Ba3Pb2Ge2 (Immm)

Ba3Pb2Ge2 was derived from Ba3Ga2Ge2 (Immm; itself a constructed crystal) by replacing Ga by Pb.

How was it computed?
r2SCAN: meta-GGA DFT (VASP), gave the structure
PBEsol: plane-wave DFT (GPAW), relaxed for itself
PET-OMat-S: machine-learned potential, relaxed for itself
AM05: plane-wave DFT (VASP), at the r2SCAN geometry

Computing times, on virtual CPUs of a shared Intel Xeon server
Method | k-points | One run
r2SCAN (VASP) | 8×8×8 | not given
r2SCAN (GPAW) | 8×8×8 | 61 min on 8 CPUs
PBEsol (GPAW) | 8×8×8 | 15 min on 8 CPUs
AM05 (VASP) | 8×8×8 | not given
SCAN+rVV10 (VASP) | 8×8×8 | not given
PET-OMat-S | n/a | under 1 s on 1 CPU
One run is the wall time to compute the 7-atom cell from scratch, at fixed geometry with those k-points, plus any analysis of its bands, orbitals and charges, which differs between methods.

The density of states is a broadened average over interpolated bands, and can be 20% or more from the value at the Fermi level itself.

Where are the atoms?
The crystal is orthorhombic (Immm). Its primitive cell in extended XYZ format, in Å:
7
Lattice="0 -4.5262 0 -5.1784 0 0 2.5892 2.2631 -10.8137" pbc="T T T"
Pb -2.589 -2.263 -1.595
Pb 0 0 -9.219
Ge -2.589 0 -3.317
Ge 0 -2.263 -7.496
Ba 0 0 0
Ba -2.589 0 -6.784
Ba 0 -2.263 -4.03

What does the calculation predict?
Method | Formation energy (eV/atom) | Volume per atom (Å³) | Bulk modulus (GPa) | Density of states at E_F (states/eV per atom)
r2SCAN | −0.613 | 36.21 | n/a | 0.57
PBEsol | −0.507 | 34.80 | n/a | 0.59
PET-OMat-S | −0.476 | 37.00 | 28 | n/a
AM05 | n/a | n/a | n/a | 0.63

It has no band gap in r2SCAN.

What is known of its stability?
At 0 K, PET-OMat-S finds no imaginary vibration in a supercell of 28 atoms.